Relaxed structures from a DFT study of atomic H adsorbed on Rh(111) precovered with 6.0 CH3C per nm²

They can include metastable forms and reference structures, such as a clean host or a free molecule. Learned potentials proposed many of the starting structures, and made any amorphous part.

A slab (C12H19Rh64), relaxed in rev-vdW-DF2 with the first 32 atoms held:
95
Lattice="10.7803 0 0 -5.3901 9.336 0 0 0 22.5" pbc="T T F"
Rh 0 1.556 6
Rh 2.695 1.556 6
Rh 5.39 1.556 6
Rh 8.085 1.556 6
Rh -1.347 3.89 6
Rh 1.347 3.89 6
Rh 4.043 3.89 6
Rh 6.738 3.89 6
Rh -2.695 6.224 6
Rh 0 6.224 6
Rh 2.695 6.224 6
Rh 5.39 6.224 6
Rh -4.043 8.558 6
Rh -1.348 8.558 6
Rh 1.348 8.558 6
Rh 4.043 8.558 6
Rh 1.347 0.778 8.2
Rh 4.043 0.778 8.2
Rh 6.738 0.778 8.2
Rh 9.433 0.778 8.2
Rh 0 3.112 8.2
Rh 2.695 3.112 8.2
Rh 5.39 3.112 8.2
Rh 8.085 3.112 8.2
Rh -1.347 5.446 8.2
Rh 1.347 5.446 8.2
Rh 4.043 5.446 8.2
Rh 6.738 5.446 8.2
Rh -2.695 7.78 8.2
Rh 0 7.78 8.2
Rh 2.695 7.78 8.2
Rh 5.39 7.78 8.2
Rh 2.703 0.002 10.349
Rh 1.354 2.337 10.348
Rh 6.728 7.002 10.35
Rh 8.086 -0.001 10.368
Rh 4.036 2.332 10.388
Rh 6.736 2.34 10.372
Rh 9.424 2.33 10.352
Rh 0 4.672 10.385
Rh 2.683 4.677 10.359
Rh 5.395 4.662 10.372
Rh 8.083 4.669 10.381
Rh -1.343 6.999 10.383
Rh 1.34 6.997 10.377
Rh 4.045 7 10.368
Rh 0.001 9.326 10.36
Rh 5.368 9.325 10.386
Rh 2.613 1.522 12.53
Rh 0.021 1.569 12.61
Rh 8.118 1.56 12.615
Rh 1.386 3.876 12.631
Rh 6.665 3.856 12.622
Rh -0.064 6.198 12.648
Rh 2.692 6.223 12.639
Rh 5.403 6.256 12.613
Rh 4.012 8.549 12.552
Rh -4.03 8.586 12.613
Rh -1.348 8.606 12.625
Rh 1.333 8.571 12.634
Rh 5.381 1.57 12.718
Rh -1.358 3.898 12.708
Rh 4.04 3.891 12.727
Rh -2.706 6.224 12.712
H 2.698 7.794 13.644
C 9.45 2.252 13.882
C 2.632 4.706 13.913
C 6.662 7.074 13.882
C -0.011 9.281 13.906
C 5.415 3.135 13.969
C -1.349 5.456 13.965
C 9.487 2.072 15.362
C 5.532 3.203 15.45
C 2.532 4.781 15.397
C 6.521 7.198 15.362
C -0.001 9.158 15.391
C -1.325 5.473 15.451
H 9.427 0.999 15.611
H 5.557 7.675 15.608
H 1.661 5.389 15.688
H 0.092 8.1 15.682
H 4.462 0.231 15.83
H 6.25 0.364 15.819
H -0.353 2.472 15.782
H 8.644 2.591 15.849
H 6.453 2.702 15.79
H 2.425 3.775 15.84
H 5.564 4.252 15.79
H -0.431 4.956 15.838
H 3.431 5.258 15.823
H -1.327 6.506 15.836
H -3.449 7.818 15.783
H 4.675 2.712 15.941
H -2.213 4.96 15.859
H 6.555 6.209 15.851

A slab (C12H19Rh64), relaxed in rev-vdW-DF2 with the first 32 atoms held:
95
Lattice="10.7803 0 0 -5.3901 9.336 0 0 0 22.5" pbc="T T F"
Rh 0 1.556 6
Rh 2.695 1.556 6
Rh 5.39 1.556 6
Rh 8.085 1.556 6
Rh -1.347 3.89 6
Rh 1.347 3.89 6
Rh 4.043 3.89 6
Rh 6.738 3.89 6
Rh -2.695 6.224 6
Rh 0 6.224 6
Rh 2.695 6.224 6
Rh 5.39 6.224 6
Rh -4.043 8.558 6
Rh -1.348 8.558 6
Rh 1.348 8.558 6
Rh 4.043 8.558 6
Rh 1.347 0.778 8.2
Rh 4.043 0.778 8.2
Rh 6.738 0.778 8.2
Rh 9.433 0.778 8.2
Rh 0 3.112 8.2
Rh 2.695 3.112 8.2
Rh 5.39 3.112 8.2
Rh 8.085 3.112 8.2
Rh -1.347 5.446 8.2
Rh 1.347 5.446 8.2
Rh 4.043 5.446 8.2
Rh 6.738 5.446 8.2
Rh -2.695 7.78 8.2
Rh 0 7.78 8.2
Rh 2.695 7.78 8.2
Rh 5.39 7.78 8.2
Rh 2.698 0 10.347
Rh 6.729 7.009 10.349
Rh 8.084 0.005 10.373
Rh 1.353 2.335 10.35
Rh 4.036 2.334 10.385
Rh 6.725 2.336 10.363
Rh 9.433 2.324 10.363
Rh -2.687 4.676 10.36
Rh -0.007 4.665 10.367
Rh 2.69 4.673 10.359
Rh 5.395 4.666 10.372
Rh -1.343 7.007 10.386
Rh 1.354 7.003 10.367
Rh 4.041 7.002 10.366
Rh 0.001 9.326 10.353
Rh 5.386 9.327 10.4
Rh 2.636 1.544 12.606
Rh 8.145 1.596 12.626
Rh 6.715 3.828 12.626
Rh -1.411 3.941 12.626
Rh 1.368 3.905 12.623
Rh 4.059 3.91 12.642
Rh -0.015 6.193 12.644
Rh 2.687 6.199 12.567
Rh 5.37 6.244 12.625
Rh -4.005 8.535 12.611
Rh 1.306 8.549 12.636
Rh -1.353 8.617 12.615
Rh -0.015 1.566 12.704
Rh 5.385 1.572 12.705
Rh -2.7 6.224 12.71
Rh 4.023 8.594 12.685
H 2.68 7.731 13.617
C 9.394 0.806 13.938
C 1.39 2.385 13.883
C 5.374 3.172 13.923
C -1.319 5.427 13.925
C 6.669 7.033 13.884
C -0.019 9.294 13.901
C 9.261 0.804 15.421
C 1.514 2.425 15.369
C 5.408 3.291 15.408
C -1.236 5.345 15.41
C 6.569 7.125 15.369
C -0.071 9.182 15.386
H 8.384 0.209 15.727
H 2.373 3.049 15.666
H 5.276 4.342 15.713
H -0.258 4.94 15.719
H 5.592 7.541 15.663
H 0.046 8.13 15.694
H 4.357 0.223 15.775
H 1.66 1.407 15.774
H 9.139 1.832 15.805
H 0.607 2.849 15.831
H 6.37 2.926 15.809
H -2.03 4.691 15.813
H 6.673 6.13 15.835
H -3.415 7.775 15.774
H 6.129 0.431 15.854
H 10.153 0.365 15.898
H 4.601 2.698 15.871
H -1.352 6.342 15.868

A slab (C12H19Rh64), relaxed in rev-vdW-DF2 with the first 32 atoms held:
95
Lattice="10.7803 0 0 -5.3901 9.336 0 0 0 22.5" pbc="T T F"
Rh 0 1.556 6
Rh 2.695 1.556 6
Rh 5.39 1.556 6
Rh 8.085 1.556 6
Rh -1.347 3.89 6
Rh 1.347 3.89 6
Rh 4.043 3.89 6
Rh 6.738 3.89 6
Rh -2.695 6.224 6
Rh 0 6.224 6
Rh 2.695 6.224 6
Rh 5.39 6.224 6
Rh -4.043 8.558 6
Rh -1.348 8.558 6
Rh 1.348 8.558 6
Rh 4.043 8.558 6
Rh 1.347 0.778 8.2
Rh 4.043 0.778 8.2
Rh 6.738 0.778 8.2
Rh 9.433 0.778 8.2
Rh 0 3.112 8.2
Rh 2.695 3.112 8.2
Rh 5.39 3.112 8.2
Rh 8.085 3.112 8.2
Rh -1.347 5.446 8.2
Rh 1.347 5.446 8.2
Rh 4.043 5.446 8.2
Rh 6.738 5.446 8.2
Rh -2.695 7.78 8.2
Rh 0 7.78 8.2
Rh 2.695 7.78 8.2
Rh 5.39 7.78 8.2
Rh 1.352 2.329 10.35
Rh -0.003 0.01 10.356
Rh 2.695 0.001 10.394
Rh 5.387 0.01 10.356
Rh 8.086 0.009 10.402
Rh 4.043 2.329 10.35
Rh 6.743 2.33 10.361
Rh 9.432 2.33 10.361
Rh -2.697 4.68 10.368
Rh -0.007 4.676 10.356
Rh 2.693 4.682 10.363
Rh 5.393 4.676 10.354
Rh -4.04 7.001 10.378
Rh -1.35 7.001 10.38
Rh 1.349 7.002 10.382
Rh 4.041 7.001 10.383
Rh 2.685 1.637 12.529
Rh 0.008 1.528 12.589
Rh 5.372 1.528 12.59
Rh 8.074 1.608 12.551
Rh -1.354 3.882 12.631
Rh 1.365 3.872 12.608
Rh 4.009 3.869 12.613
Rh 6.725 3.885 12.629
Rh -0.002 6.188 12.635
Rh 5.383 6.189 12.637
Rh -2.702 6.287 12.63
Rh 2.689 6.274 12.64
Rh -4.048 8.557 12.737
Rh -1.36 8.555 12.729
Rh 1.342 8.557 12.73
Rh 4.031 8.556 12.725
H 8.079 3.125 13.651
C 0.018 4.639 13.85
C -0.012 0.097 13.936
C 5.379 0.095 13.935
C 5.353 4.639 13.852
C -2.704 7.733 13.976
C 2.686 7.734 13.973
C 0.046 4.575 15.341
C 5.325 4.575 15.343
C -0.013 0.33 15.407
C 5.377 0.327 15.406
C -2.705 7.599 15.457
C 2.685 7.617 15.455
H 0.88 0.907 15.703
H 4.482 0.902 15.701
H 6.269 0.906 15.703
H 9.873 0.905 15.703
H 0.038 3.526 15.678
H 5.333 3.525 15.68
H 0.959 5.052 15.737
H 4.413 5.053 15.74
H -0.837 5.079 15.771
H 6.208 5.078 15.773
H -3.598 7.05 15.799
H -1.811 7.052 15.799
H 1.793 7.07 15.803
H 3.581 7.075 15.803
H -2.707 8.588 15.947
H 2.682 8.612 15.931
H -0.012 8.713 15.967
H 5.379 8.716 15.968

A slab (C12H19Rh64), relaxed in rev-vdW-DF2 with the first 32 atoms held:
95
Lattice="10.7803 0 0 -5.3901 9.336 0 0 0 22.5" pbc="T T F"
Rh 0 1.556 6
Rh 2.695 1.556 6
Rh 5.39 1.556 6
Rh 8.085 1.556 6
Rh -1.347 3.89 6
Rh 1.347 3.89 6
Rh 4.043 3.89 6
Rh 6.738 3.89 6
Rh -2.695 6.224 6
Rh 0 6.224 6
Rh 2.695 6.224 6
Rh 5.39 6.224 6
Rh -4.043 8.558 6
Rh -1.348 8.558 6
Rh 1.348 8.558 6
Rh 4.043 8.558 6
Rh 1.347 0.778 8.2
Rh 4.043 0.778 8.2
Rh 6.738 0.778 8.2
Rh 9.433 0.778 8.2
Rh 0 3.112 8.2
Rh 2.695 3.112 8.2
Rh 5.39 3.112 8.2
Rh 8.085 3.112 8.2
Rh -1.347 5.446 8.2
Rh 1.347 5.446 8.2
Rh 4.043 5.446 8.2
Rh 6.738 5.446 8.2
Rh -2.695 7.78 8.2
Rh 0 7.78 8.2
Rh 2.695 7.78 8.2
Rh 5.39 7.78 8.2
Rh 10.773 0.001 10.346
Rh 1.352 2.334 10.347
Rh -2.697 4.669 10.348
Rh 8.091 -0.001 10.364
Rh -1.344 2.329 10.381
Rh 4.035 2.328 10.353
Rh 6.735 2.336 10.362
Rh 0.006 4.664 10.357
Rh 2.682 4.672 10.392
Rh 5.386 4.665 10.373
Rh -4.034 7.006 10.364
Rh -1.333 6.994 10.394
Rh 1.341 7.004 10.364
Rh 4.046 6.997 10.379
Rh -2.688 9.333 10.387
Rh -0.012 9.328 10.364
Rh 0.021 1.548 12.6
Rh 5.385 1.55 12.614
Rh 8.022 1.547 12.561
Rh 2.692 1.607 12.62
Rh -1.377 3.896 12.623
Rh 1.286 3.854 12.602
Rh 6.768 3.921 12.559
Rh -2.763 6.249 12.628
Rh 5.348 6.171 12.631
Rh -1.396 8.54 12.649
Rh 1.34 8.592 12.599
Rh 4.039 8.593 12.612
Rh 4.032 3.906 12.71
Rh 2.707 6.254 12.744
Rh -4.052 8.556 12.711
Rh 0.021 6.215 12.77
H 8.055 3.097 13.607
C 10.712 0.052 13.88
C 4.049 2.27 13.884
C -0.035 4.536 13.901
C 1.361 7.16 13.941
C -2.688 7.739 13.928
C 4.084 5.467 13.97
C 10.607 0.171 15.363
C 4.061 2.123 15.368
C -0.03 4.313 15.376
C 4.236 5.522 15.448
C 1.38 7.436 15.406
C -2.639 7.632 15.413
H 9.67 0.685 15.639
H 4.095 1.056 15.643
H -0.329 3.275 15.594
H -1.714 7.125 15.734
H 0.453 7.954 15.708
H 2.229 8.093 15.656
H 0.675 0.751 15.768
H 3.157 2.572 15.817
H 4.949 2.613 15.802
H 0.974 4.473 15.803
H 5.182 5.046 15.757
H 4.241 6.566 15.801
H -3.497 7.047 15.789
H 5.224 8.514 15.845
H -0.741 4.987 15.884
H -2.67 8.628 15.887
H 3.407 4.997 15.957
H 1.471 6.515 16.005
